Relaxed structures from a DFT study of an O vacancy near the interface of amorphous Al2O3 on bixbyite In2O3(001)

They can include metastable forms and reference structures, such as a clean host or a free molecule. Learned potentials proposed many of the starting structures, and made any amorphous part.

A periodic cell (Al44In48O137), relaxed in r2SCAN:
229
Lattice="10.1571 0 0 0 10.1571 0 0 0 26.5713" pbc="T T T"
O 6.576 4.145 0.058
O 1.985 4.495 0.229
O 3.857 9.581 0.167
In 2.737 7.858 0.986
In 7.905 2.753 1.135
In 0.243 9.953 1.132
In 5.338 0.593 1.245
In 0.138 4.984 1.164
In 7.671 7.81 1.18
In 2.755 2.873 1.32
In 5.441 5.513 1.308
O 9.339 1.337 2.102
O 1.265 6.518 2.107
O 6.327 9.133 2.115
O 4.267 4.096 2.224
O 4.069 6.863 2.324
O 1.776 9.243 2.375
O 3.702 1.364 2.484
O 8.758 4.19 2.482
O 6.871 6.403 2.541
O 9.124 8.739 2.466
O 6.532 1.791 2.603
O 1.388 3.74 2.691
In 7.845 0.182 3.361
In 2.724 5.333 3.36
In 10.007 2.735 3.727
In 0.505 7.802 3.67
In 5.553 7.812 3.712
In 4.966 2.719 3.783
In 2.7 0.199 4.008
In 7.821 5.265 4.099
O 1.385 1.745 4.82
O 6.479 3.715 4.84
O 9.13 6.855 4.808
O 4.014 8.764 4.769
O 8.772 1.314 4.885
O 3.69 4.173 4.903
O 1.744 6.404 4.888
O 6.811 9.234 4.861
O 6.339 6.474 5.249
O 1.269 9.153 5.196
O 4.127 1.375 5.256
O 9.232 4.068 5.276
In 0.173 0.519 6.236
In 2.705 2.738 6.236
In 0.176 5.621 6.245
In 2.683 7.818 6.239
In 7.776 7.812 6.232
In 5.24 10.002 6.23
In 7.794 2.726 6.259
In 5.239 4.938 6.262
O 6.346 1.39 7.198
O 1.278 4.071 7.215
O 4.106 6.469 7.21
O 9.207 9.141 7.199
O 1.732 1.304 7.584
O 6.802 4.146 7.573
O 8.741 6.377 7.564
O 6.423 8.775 7.638
O 3.655 9.24 7.559
O 9.124 1.742 7.657
O 4.032 3.689 7.682
O 1.353 6.846 7.667
In 7.766 0.182 8.416
In 2.687 5.26 8.445
In 0.505 2.717 8.767
In 5.565 2.714 8.782
In 4.872 7.813 8.76
In 9.952 7.797 8.777
In 2.67 0.176 9.115
In 7.77 5.259 9.097
O 6.412 6.832 9.846
O 4.011 1.739 9.943
O 9.11 3.666 9.872
O 1.323 8.77 9.914
O 6.784 1.278 9.959
O 1.717 4.133 10.001
O 3.636 6.386 9.979
O 8.716 9.223 9.965
O 6.362 4.065 10.318
O 9.183 6.445 10.345
O 4.079 9.152 10.337
O 1.236 1.364 10.373
In 5.193 0.527 11.319
In 2.666 2.674 11.343
In 7.774 2.705 11.273
In 0.125 4.878 11.29
In 5.237 5.603 11.268
In 2.668 7.818 11.299
In 7.719 7.794 11.28
In 0.109 9.99 11.322
O 4.134 4.022 12.187
O 1.216 6.422 12.319
O 6.264 9.123 12.254
O 9.161 1.355 12.399
O 8.734 4.114 12.632
O 6.777 6.368 12.611
O 6.421 1.803 12.655
O 4.002 6.865 12.695
O 9.077 8.756 12.683
O 1.651 9.158 12.707
O 1.352 3.635 12.773
O 3.606 1.289 12.857
In 2.716 5.26 13.342
In 7.655 0.113 13.439
In 4.902 2.721 13.835
In 0.379 7.691 13.809
In 9.965 2.716 13.89
In 5.495 7.747 13.909
In 7.829 5.303 14.129
In 2.559 0.043 14.275
O 3.826 4.274 14.83
O 8.876 6.967 14.899
O 6.929 8.973 14.927
O 4.12 8.979 15.025
O 1.03 1.384 15.081
O 6.656 3.562 15.097
O 8.648 1.111 15.238
O 5.763 1.215 15.211
O 1.944 6.221 15.187
O 9.291 4.153 15.295
O 6.08 6.171 15.26
O 1.097 8.861 15.516
Al 7.205 1.988 15.775
Al 7.944 8.05 15.96
Al 4.765 0.082 16.081
Al 10.091 0.156 16.083
O 3.326 1.113 16.227
Al 5.914 4.745 16.215
Al 2.966 4.918 16.223
O 1.545 3.843 16.494
Al 1.615 7.34 16.611
Al 1.908 2.026 16.683
Al 10.144 4.795 16.655
O 9.105 9.037 16.937
O 4.561 4.122 17.181
O 0.071 6.505 17.205
O 7.338 4.888 17.383
O 7.018 7.607 17.401
O 0.63 1.021 17.524
O 2.865 6.197 17.465
O 7.209 2.035 17.554
O 5.489 9.872 17.635
O 9.614 3.851 18.172
O 1.459 8.382 18.184
Al 9.827 8.088 18.348
O 2.456 2.664 18.447
Al 7.873 3.479 18.354
Al 7.534 6.3 18.412
Al 4.12 3.224 18.609
Al 5.814 8.282 18.607
Al 6.471 0.801 18.715
O 4.107 7.883 19
Al 0.977 3.483 19.066
Al 0.748 0.63 19.246
Al 3.233 6.163 19.188
O 5.008 1.843 19.419
O 6.213 6.605 19.491
O 8.877 6.912 19.454
Al 2.627 8.679 19.491
O 6.773 9.411 19.628
O 9.705 9.491 19.607
O 6.878 3.912 19.729
O 4.106 4.62 19.742
O 1.538 5.018 19.661
O 2.424 0.239 19.825
O 7.723 1.44 20.053
O 0.293 2.16 20.076
O 2.308 7.24 20.554
Al 8.221 9.815 20.649
Al 5.987 5.348 20.697
Al 3.988 1.024 20.767
Al 6.502 2.551 20.944
Al 1.409 5.846 21.18
Al 8.537 6.789 21.242
Al 9.234 2.23 21.439
O 3.176 2.485 21.573
Al 3.838 4.308 21.562
O 4.487 6.142 21.574
O 3.911 9.467 21.57
O 5.557 1.214 21.779
O 5.527 3.896 21.817
O 7.369 5.642 21.79
O 7.913 8.37 21.805
O 10.025 6.091 21.95
O 9.211 0.52 21.97
O 7.799 2.933 22.102
Al 4.096 7.715 22.203
O 2.299 4.745 22.292
O 0.151 3.322 22.398
Al 1.808 2.776 22.709
O 1.573 0.844 22.999
Al 2.947 9.905 23.015
Al 7.045 4.223 23.098
O 2.671 8.187 23.25
Al 10.05 4.896 23.349
Al 10.149 0.095 23.382
Al 7.02 8.306 23.382
Al 5.698 1.104 23.52
O 5.326 7.761 23.525
O 0.202 8.62 23.975
O 6.951 10.027 24.002
O 4.024 0.594 24.133
O 6.144 2.665 24.143
O 8.55 4.657 24.175
O 6.231 5.34 24.22
O 1.026 5.869 24.409
O 8.043 7.374 24.435
O 1.661 3.228 24.456
Al 1.737 7.553 24.616
O 9.508 1.133 24.718
Al 4.928 6.401 24.863
O 4.111 4.613 25.025
Al 2.377 4.86 25.167
Al 7.588 5.78 25.319
Al 7.968 0.434 25.383
O 3.22 6.845 25.446
Al 9.473 7.871 25.429
Al 0.492 2.332 25.518
Al 5.36 3.431 25.498
Al 3.344 0.799 25.809
O 1.016 8.123 26.211
O 6.084 6.771 26.27
O 8.687 9.24 26.307
O 1.661 1.227 26.352
O 4.297 2.197 26.363
O 6.97 1.24 26.51
O 9.639 3.279 26.544
O 8.898 6.41 26.542

A periodic cell (Al44In48O137), relaxed in r2SCAN:
229
Lattice="10.1571 0 0 0 10.1571 0 0 0 26.5713" pbc="T T T"
O 1.565 1.116 -0.001
O 6.566 4.096 0.093
O 1.923 4.48 0.139
O 3.843 9.547 0.241
In 2.686 7.799 0.877
In 0.104 4.962 1.043
In 7.867 2.71 1.136
In 7.606 7.747 1.144
In 0.207 9.831 1.093
In 5.284 0.572 1.25
In 5.327 5.467 1.213
In 2.707 2.873 1.254
O 9.307 1.255 2.095
O 1.211 6.46 2.09
O 6.305 9.105 2.119
O 4.215 4.072 2.232
O 4.007 6.835 2.289
O 1.739 9.165 2.387
O 3.654 1.366 2.512
O 8.751 4.156 2.469
O 6.783 6.341 2.509
O 9.075 8.663 2.459
O 6.494 1.756 2.617
O 1.363 3.697 2.667
In 7.824 0.138 3.329
In 2.67 5.299 3.314
In 0.492 7.764 3.636
In 9.98 2.703 3.68
In 5.514 7.771 3.663
In 4.917 2.701 3.764
In 2.664 0.172 3.974
In 7.793 5.242 4.051
O 4.001 8.742 4.749
O 1.353 1.728 4.815
O 6.446 3.696 4.825
O 9.109 6.827 4.793
O 6.789 9.205 4.845
O 8.744 1.29 4.865
O 3.656 4.165 4.9
O 1.73 6.382 4.873
O 6.32 6.456 5.229
O 1.248 9.132 5.19
O 4.096 1.352 5.26
O 9.209 4.05 5.256
In 0.155 0.514 6.216
In 2.685 2.726 6.22
In 7.778 2.714 6.231
In 5.222 4.92 6.241
In 0.157 5.604 6.222
In 2.67 7.804 6.217
In 7.758 7.796 6.206
In 5.228 9.985 6.203
O 6.335 1.379 7.179
O 1.268 4.068 7.208
O 4.098 6.46 7.198
O 9.188 9.136 7.175
O 3.644 9.228 7.542
O 1.719 1.299 7.576
O 9.117 1.746 7.642
O 6.8 4.144 7.562
O 8.732 6.377 7.554
O 1.339 6.837 7.646
O 6.413 8.766 7.62
O 4.025 3.68 7.672
In 7.756 0.181 8.4
In 2.685 5.261 8.436
In 0.501 2.72 8.762
In 5.573 2.721 8.776
In 4.867 7.811 8.75
In 9.95 7.802 8.761
In 2.679 0.185 9.104
In 7.773 5.264 9.094
O 6.419 6.843 9.842
O 6.797 1.298 9.941
O 4.017 1.753 9.936
O 9.122 3.683 9.876
O 1.33 8.775 9.89
O 8.722 9.23 9.941
O 1.718 4.145 9.993
O 3.639 6.397 9.97
O 6.372 4.081 10.313
O 9.198 6.452 10.338
O 4.089 9.168 10.317
O 1.252 1.381 10.359
In 5.199 0.547 11.319
In 7.795 2.728 11.279
In 0.146 4.897 11.309
In 5.255 5.626 11.284
In 2.683 7.836 11.299
In 7.729 7.806 11.283
In 0.119 10.011 11.304
In 2.679 2.698 11.35
O 4.14 4.054 12.184
O 6.282 9.148 12.234
O 1.242 6.443 12.347
O 9.187 1.388 12.387
O 6.428 1.83 12.627
O 6.807 6.379 12.621
O 8.767 4.133 12.659
O 4.028 6.896 12.693
O 9.095 8.78 12.652
O 1.68 9.206 12.663
O 1.375 3.667 12.78
O 3.622 1.328 12.857
In 7.675 0.15 13.425
In 2.744 5.289 13.4
In 4.936 2.768 13.838
In 0.402 7.751 13.799
In 9.997 2.746 13.934
In 5.513 7.762 13.933
In 7.885 5.322 14.171
In 2.551 0.088 14.278
O 3.914 4.332 14.843
O 8.936 6.987 14.901
O 6.974 8.979 14.878
O 4.15 9.073 15.012
O 1.069 1.435 15.111
O 6.735 3.582 15.075
O 8.683 1.129 15.208
O 5.801 1.277 15.186
O 6.127 6.172 15.278
O 2.115 6.289 15.251
O 9.365 4.17 15.381
O 1.109 8.921 15.441
Al 7.26 2.013 15.792
Al 7.989 8.083 15.933
Al 4.767 0.193 16.069
Al 10.133 0.184 16.102
Al 5.984 4.724 16.228
O 3.343 1.202 16.319
Al 3.094 4.962 16.304
O 1.645 3.902 16.461
Al 1.715 7.346 16.655
Al 1.902 2.109 16.769
Al 0.087 4.785 16.764
O 9.124 9.059 16.918
O 4.634 4.063 17.171
O 0.181 6.513 17.255
O 7.039 7.629 17.345
O 7.449 4.866 17.37
O 5.635 9.976 17.525
O 0.601 1.089 17.553
O 7.332 2.075 17.563
O 3.043 6.237 17.592
O 1.435 8.557 17.988
Al 9.838 8.101 18.329
Al 8.005 3.497 18.416
O 9.781 3.961 18.379
Al 7.449 6.3 18.371
O 2.407 2.775 18.532
Al 5.86 8.421 18.462
Al 4.136 3.176 18.605
Al 6.521 0.851 18.72
O 4.184 8.201 18.948
O 5.928 6.459 19.211
Al 0.72 0.675 19.286
Al 3.81 6.387 19.287
Al 2.572 8.725 19.297
O 5.001 1.79 19.416
O 8.757 6.934 19.421
Al 1.076 3.547 19.472
O 6.82 9.396 19.569
O 9.72 9.481 19.623
O 6.896 3.885 19.712
O 4.183 4.542 19.711
O 2.408 0.238 19.798
O 7.685 1.42 20.064
O 2.181 7.215 20.098
O 0.247 2.142 20.206
O 1.796 4.672 20.633
Al 5.883 5.244 20.59
Al 8.211 9.831 20.657
Al 3.899 0.934 20.829
Al 6.457 2.527 20.933
O 4.388 6.323 21.171
Al 8.486 6.791 21.229
Al 1.535 6.267 21.411
O 3.061 2.38 21.503
Al 3.601 4.157 21.484
Al 9.27 2.252 21.626
O 7.237 5.688 21.687
O 5.512 1.173 21.777
O 5.419 3.902 21.782
O 7.856 8.376 21.792
O 3.709 9.429 21.802
O 9.987 6.13 21.939
O 9.141 0.515 22.037
O 7.757 2.962 22.099
Al 4.013 7.678 22.202
O 0.206 3.326 22.587
O 2.382 7.176 22.736
Al 1.891 2.7 22.896
O 1.5 0.836 22.984
Al 6.898 4.233 23.066
O 2.805 4.353 23.075
Al 2.852 9.893 23.318
Al 10.135 0.025 23.398
Al 9.951 4.934 23.35
Al 6.937 8.296 23.352
Al 5.655 1.136 23.522
O 5.234 7.725 23.495
O 0.144 8.508 23.9
O 6.868 10.008 24.01
O 8.42 4.684 24.116
O 4.023 0.758 24.177
O 6.082 2.708 24.152
O 6.102 5.365 24.186
O 7.964 7.369 24.415
Al 1.746 7.551 24.446
O 0.943 5.765 24.464
O 1.71 2.894 24.678
O 9.47 1.001 24.782
Al 4.856 6.421 24.91
Al 2.385 4.622 24.966
Al 7.5 5.777 25.268
Al 7.898 0.344 25.395
O 3.224 7.036 25.381
Al 9.446 7.789 25.393
O 4.15 4.707 25.501
Al 0.423 2.178 25.62
Al 5.319 3.369 25.582
Al 3.235 0.697 25.824
O 0.925 8.09 26.21
O 6.074 6.781 26.276
O 8.614 9.145 26.309
O 4.234 2.116 26.422
O 6.926 1.194 26.52
O 9.558 3.213 26.538
O 8.831 6.346 26.511

A periodic cell (Al44In48O137, charge +2), relaxed in r2SCAN:
229
Lattice="10.1571 0 0 0 10.1571 0 0 0 26.5713" pbc="T T T"
O 6.559 4.115 0.055
O 1.892 4.458 0.158
O 3.789 9.552 0.219
In 2.648 7.796 0.892
In 7.83 2.697 1.136
In 0.074 4.927 1.078
In 0.167 9.828 1.129
In 5.298 5.463 1.222
In 7.579 7.722 1.184
In 5.242 0.546 1.264
In 2.688 2.867 1.279
O 9.27 1.246 2.094
O 1.184 6.444 2.098
O 6.267 9.088 2.124
O 4.198 4.06 2.23
O 3.975 6.829 2.277
O 1.711 9.158 2.381
O 3.623 1.353 2.498
O 8.713 4.135 2.473
O 6.747 6.319 2.523
O 9.048 8.652 2.478
O 6.459 1.743 2.612
O 1.331 3.685 2.672
In 7.79 0.132 3.346
In 2.646 5.29 3.328
In 9.951 2.69 3.698
In 0.47 7.748 3.655
In 5.49 7.757 3.684
In 4.901 2.696 3.775
In 2.642 0.162 3.987
In 7.771 5.228 4.07
O 3.975 8.733 4.742
O 1.337 1.719 4.81
O 6.431 3.684 4.829
O 9.087 6.811 4.793
O 6.764 9.191 4.845
O 8.724 1.281 4.865
O 3.64 4.155 4.894
O 1.712 6.375 4.876
O 4.079 1.339 5.246
O 6.302 6.446 5.233
O 1.23 9.123 5.185
O 9.194 4.041 5.258
In 0.143 0.506 6.224
In 2.672 2.717 6.226
In 7.765 2.708 6.245
In 0.141 5.593 6.234
In 2.654 7.796 6.226
In 7.744 7.786 6.215
In 5.212 9.98 6.211
In 5.209 4.91 6.252
O 6.321 1.374 7.175
O 1.26 4.059 7.206
O 4.085 6.454 7.193
O 9.175 9.127 7.167
O 3.633 9.222 7.534
O 1.712 1.29 7.57
O 9.111 1.739 7.639
O 6.792 4.141 7.562
O 8.723 6.371 7.551
O 1.329 6.827 7.644
O 6.401 8.762 7.615
O 4.017 3.67 7.665
In 7.746 0.175 8.399
In 2.679 5.255 8.439
In 4.862 7.803 8.749
In 0.498 2.712 8.766
In 5.569 2.72 8.782
In 9.945 7.798 8.761
In 2.678 0.183 9.104
In 7.772 5.259 9.098
O 6.419 6.84 9.833
O 6.799 1.298 9.934
O 4.017 1.751 9.934
O 9.125 3.682 9.872
O 1.33 8.773 9.88
O 8.721 9.227 9.932
O 1.72 4.138 9.993
O 3.641 6.389 9.967
O 6.373 4.077 10.315
O 9.201 6.448 10.333
O 4.091 9.166 10.308
O 1.257 1.381 10.354
In 5.207 0.543 11.309
In 7.806 2.727 11.274
In 0.157 4.898 11.306
In 5.263 5.627 11.283
In 2.686 7.833 11.288
In 7.729 7.803 11.273
In 0.119 10.011 11.29
In 2.684 2.697 11.35
O 4.147 4.055 12.19
O 6.286 9.147 12.229
O 1.256 6.44 12.34
O 9.201 1.388 12.38
O 6.441 1.825 12.616
O 6.819 6.375 12.613
O 9.094 8.782 12.639
O 8.794 4.128 12.659
O 4.036 6.906 12.69
O 1.682 9.205 12.651
O 1.403 3.669 12.795
O 3.637 1.332 12.857
In 7.686 0.152 13.414
In 2.767 5.295 13.397
In 4.961 2.776 13.817
In 0.398 7.753 13.771
In 10.019 2.738 13.926
In 5.525 7.779 13.915
In 7.916 5.327 14.157
In 2.565 0.078 14.252
O 4.029 4.414 14.858
O 8.957 6.986 14.9
O 6.977 8.998 14.876
O 6.762 3.606 15.046
O 4.163 9.101 15.022
O 1.102 1.419 15.109
O 8.709 1.131 15.196
O 5.829 1.313 15.188
O 2.108 6.261 15.246
O 6.195 6.23 15.282
O 9.384 4.143 15.402
O 1.119 8.9 15.433
Al 7.302 2.044 15.771
Al 7.969 8.063 15.916
Al 4.787 0.233 16.059
Al 10.138 0.172 16.087
Al 5.946 4.744 16.152
Al 3.112 4.979 16.293
O 3.385 1.246 16.366
O 1.687 3.895 16.48
Al 1.707 7.365 16.609
Al 1.913 2.099 16.758
Al 0.123 4.784 16.758
O 9.117 9.044 16.907
O 4.651 4.087 17.179
O 0.198 6.508 17.257
O 7.424 4.882 17.361
O 7.01 7.652 17.355
O 0.606 1.09 17.539
O 5.66 10.034 17.526
O 7.4 2.087 17.554
O 3.076 6.263 17.569
O 1.433 8.549 17.971
Al 9.838 8.08 18.303
Al 8.031 3.539 18.381
O 9.81 3.978 18.4
Al 7.408 6.31 18.357
Al 5.867 8.491 18.431
O 2.426 2.774 18.585
Al 4.147 3.19 18.581
Al 6.621 0.871 18.689
O 4.217 8.205 18.955
Al 3.875 6.38 19.221
Al 0.744 0.654 19.252
O 5.903 6.429 19.252
Al 2.58 8.688 19.258
O 5.05 1.81 19.409
O 8.728 6.92 19.413
Al 1.087 3.542 19.492
O 6.84 9.418 19.563
O 9.745 9.456 19.621
O 2.461 0.221 19.706
O 6.932 3.845 19.717
O 4.197 4.547 19.706
O 7.751 1.409 20.099
O 2.212 7.183 20.084
O 0.294 2.107 20.221
Al 4.016 0.851 20.628
Al 5.935 5.171 20.559
O 1.84 4.635 20.719
Al 8.238 9.786 20.66
Al 6.463 2.487 20.941
Al 8.458 6.76 21.212
O 4.327 6.232 21.283
Al 1.494 6.298 21.396
Al 3.663 4.463 21.522
Al 9.223 2.185 21.576
O 7.224 5.648 21.702
O 3.725 9.372 21.684
O 5.54 1.095 21.765
O 3.025 1.864 21.795
O 5.395 3.854 21.76
O 7.846 8.34 21.796
O 9.96 6.095 21.927
O 9.163 0.456 22.047
O 7.736 2.919 22.13
Al 3.963 7.677 22.237
O 0.166 3.276 22.567
Al 2.986 0.338 22.807
O 2.309 7.233 22.753
Al 1.836 2.73 22.918
Al 6.87 4.198 23.079
O 2.851 4.251 23.078
O 1.417 0.712 23.314
Al 9.886 4.874 23.323
Al 6.921 8.252 23.356
Al 5.667 1.074 23.531
O 5.213 7.714 23.49
Al 10.043 10.089 23.468
O 0.145 8.423 23.951
O 6.864 9.959 24.027
O 6.006 2.671 24.14
O 8.379 4.648 24.13
O 4.015 0.569 24.19
O 6.051 5.324 24.196
O 0.936 5.637 24.427
O 7.931 7.327 24.436
Al 1.623 7.345 24.466
O 1.671 2.87 24.691
O 9.382 0.954 24.817
Al 4.826 6.44 24.911
Al 2.361 4.54 25.004
Al 7.45 5.722 25.308
O 3.193 7.122 25.308
Al 7.838 0.301 25.445
Al 9.386 7.753 25.445
O 4.101 4.745 25.519
Al 0.37 2.122 25.613
Al 5.286 3.405 25.556
Al 3.222 0.729 25.823
O 0.902 7.99 26.201
O 6.032 6.776 26.281
O 4.184 2.147 26.38
O 8.584 9.115 26.351
O 1.527 1.046 26.519
O 6.856 1.179 26.53
O 9.537 3.178 26.544
O 8.792 6.31 26.537

A periodic cell (Al44In48O137, charge +2), relaxed in r2SCAN:
229
Lattice="10.1571 0 0 0 10.1571 0 0 0 26.5713" pbc="T T T"
O 6.515 4.121 0.116
O 1.943 4.482 0.247
O 3.823 9.62 0.226
In 2.729 7.855 0.99
In 7.876 2.737 1.125
In 0.215 9.9 1.099
In 0.103 4.98 1.152
In 7.617 7.805 1.167
In 5.313 0.609 1.252
In 2.732 2.878 1.326
In 5.397 5.514 1.308
O 9.33 1.304 2.087
O 1.242 6.5 2.118
O 6.299 9.136 2.129
O 4.23 4.111 2.248
O 4.046 6.867 2.359
O 1.747 9.237 2.39
O 3.679 1.38 2.51
O 8.738 4.172 2.485
O 6.841 6.398 2.546
O 9.097 8.714 2.464
O 6.512 1.784 2.621
O 1.366 3.725 2.705
In 7.835 0.17 3.347
In 2.694 5.323 3.366
In 9.987 2.719 3.718
In 0.495 7.8 3.666
In 5.548 7.809 3.717
In 4.946 2.724 3.791
In 2.684 0.197 4.013
In 7.811 5.263 4.096
O 1.372 1.743 4.824
O 6.468 3.717 4.836
O 9.123 6.848 4.803
O 4.01 8.767 4.766
O 8.762 1.309 4.869
O 3.676 4.174 4.913
O 1.736 6.409 4.888
O 6.81 9.227 4.857
O 6.334 6.471 5.25
O 1.263 9.151 5.196
O 4.116 1.369 5.26
O 9.226 4.067 5.269
In 0.171 0.523 6.238
In 2.7 2.735 6.245
In 0.171 5.617 6.249
In 2.681 7.818 6.244
In 7.774 7.808 6.235
In 5.237 10 6.232
In 7.793 2.727 6.257
In 5.238 4.933 6.272
O 6.351 1.39 7.177
O 1.281 4.072 7.215
O 4.105 6.469 7.204
O 9.206 9.14 7.181
O 1.736 1.3 7.583
O 9.133 1.746 7.641
O 6.811 4.149 7.566
O 8.742 6.379 7.558
O 6.42 8.775 7.627
O 3.654 9.239 7.553
O 4.038 3.686 7.677
O 1.351 6.844 7.656
In 7.773 0.181 8.412
In 2.692 5.261 8.452
In 0.515 2.715 8.779
In 5.577 2.716 8.787
In 4.878 7.81 8.769
In 9.96 7.799 8.78
In 2.681 0.178 9.126
In 7.785 5.259 9.108
O 6.43 6.832 9.833
O 6.8 1.287 9.93
O 4.022 1.744 9.936
O 9.129 3.676 9.861
O 1.34 8.764 9.907
O 8.733 9.221 9.946
O 1.73 4.133 10.004
O 3.647 6.387 9.975
O 6.37 4.067 10.31
O 9.216 6.442 10.338
O 4.087 9.152 10.327
O 1.254 1.367 10.37
In 5.209 0.524 11.315
In 7.803 2.709 11.266
In 0.161 4.889 11.318
In 5.257 5.606 11.282
In 2.681 7.814 11.316
In 7.743 7.789 11.285
In 0.127 9.988 11.325
In 2.686 2.682 11.362
O 4.144 4.036 12.218
O 6.291 9.122 12.227
O 9.185 1.36 12.38
O 1.251 6.423 12.375
O 6.439 1.797 12.605
O 8.774 4.109 12.612
O 6.812 6.353 12.593
O 4.029 6.868 12.69
O 9.103 8.756 12.67
O 1.671 9.169 12.697
O 3.625 1.298 12.847
O 1.407 3.651 12.807
In 7.675 0.12 13.43
In 2.767 5.278 13.431
In 4.947 2.726 13.811
In 0.404 7.719 13.842
In 10 2.702 13.894
In 5.523 7.745 13.905
In 7.885 5.295 14.132
In 2.565 0.048 14.281
O 4.074 4.418 14.899
O 8.917 6.962 14.893
O 6.953 8.972 14.895
O 6.716 3.547 15.025
O 4.152 9.01 14.996
O 1.03 1.353 15.079
O 8.664 1.085 15.226
O 5.8 1.232 15.152
O 9.359 4.156 15.269
O 2.09 6.21 15.294
O 6.189 6.203 15.256
O 1.146 8.837 15.543
Al 7.24 1.986 15.767
Al 7.929 8.015 15.932
Al 4.776 0.139 16.027
Al 10.098 0.103 16.092
Al 5.829 4.7 16.073
O 3.345 1.164 16.198
Al 3.067 4.915 16.321
O 1.631 3.831 16.43
Al 1.889 2.009 16.698
Al 0.055 4.75 16.656
Al 1.709 7.293 16.717
O 9.103 8.969 16.923
O 4.597 4.028 17.201
O 0.145 6.448 17.225
O 7.31 4.849 17.303
O 6.951 7.634 17.374
O 0.627 0.957 17.521
O 7.232 2.031 17.545
O 3.096 6.205 17.595
O 5.531 9.971 17.561
O 9.629 3.774 18.11
O 1.44 8.318 18.247
Al 7.879 3.494 18.31
Al 7.399 6.26 18.317
Al 9.798 8.015 18.343
O 2.379 2.62 18.45
Al 5.795 8.45 18.476
Al 4.064 3.112 18.579
Al 6.489 0.84 18.723
Al 0.918 3.442 19.142
O 4.154 8.076 19.061
Al 4.039 6.231 19.163
O 5.914 6.343 19.234
Al 0.721 0.58 19.253
O 4.983 1.784 19.424
O 8.698 6.872 19.411
Al 2.565 8.623 19.567
O 6.769 9.399 19.589
O 9.673 9.428 19.614
O 6.918 3.875 19.741
O 4.076 4.453 19.72
O 2.387 0.204 19.849
O 1.338 4.931 19.814
O 7.691 1.405 20.09
O 0.234 2.09 20.1
Al 8.199 9.79 20.65
Al 6.013 5.247 20.683
Al 3.943 0.976 20.775
O 2.302 7.411 20.853
Al 6.483 2.521 20.962
Al 1.452 5.89 21.196
O 4.457 6.205 21.241
Al 8.538 6.78 21.232
Al 9.208 2.209 21.468
Al 3.771 4.22 21.483
O 3.122 2.447 21.585
O 3.884 9.494 21.644
O 5.516 1.225 21.799
O 5.486 3.907 21.84
O 7.327 5.668 21.778
O 7.859 8.348 21.793
O 9.169 0.493 22
O 10.024 6.128 21.968
O 7.769 2.926 22.127
Al 3.886 7.675 22.088
O 0.133 3.315 22.436
O 2.353 4.784 22.362
Al 1.776 2.738 22.736
O 1.532 0.826 23.063
Al 7.005 4.201 23.121
Al 2.925 9.902 23.072
Al 10.019 4.922 23.326
Al 6.906 8.254 23.336
Al 10.111 0.058 23.398
O 5.218 7.629 23.439
O 2.645 8.209 23.363
Al 5.643 1.095 23.532
O 0.148 8.587 24.014
O 6.854 9.976 24.015
O 3.983 0.617 24.186
O 6.108 2.648 24.173
O 8.519 4.681 24.167
O 6.173 5.278 24.284
O 7.95 7.379 24.441
O 1.644 3.166 24.497
O 0.998 5.859 24.458
Al 1.701 7.557 24.685
O 9.453 1.087 24.752
Al 4.861 6.419 24.871
O 4.042 4.663 25.071
Al 2.299 4.781 25.16
Al 7.555 5.787 25.307
Al 7.891 0.394 25.373
Al 9.399 7.864 25.421
Al 0.432 2.294 25.528
Al 5.32 3.481 25.485
O 3.197 6.931 25.574
Al 3.299 0.82 25.839
O 6.048 6.776 26.291
O 0.944 8.166 26.277
O 8.614 9.216 26.328
O 1.601 1.212 26.415
O 4.244 2.232 26.389
O 6.936 1.215 26.532
O 9.596 3.275 26.545
O 8.856 6.402 26.546
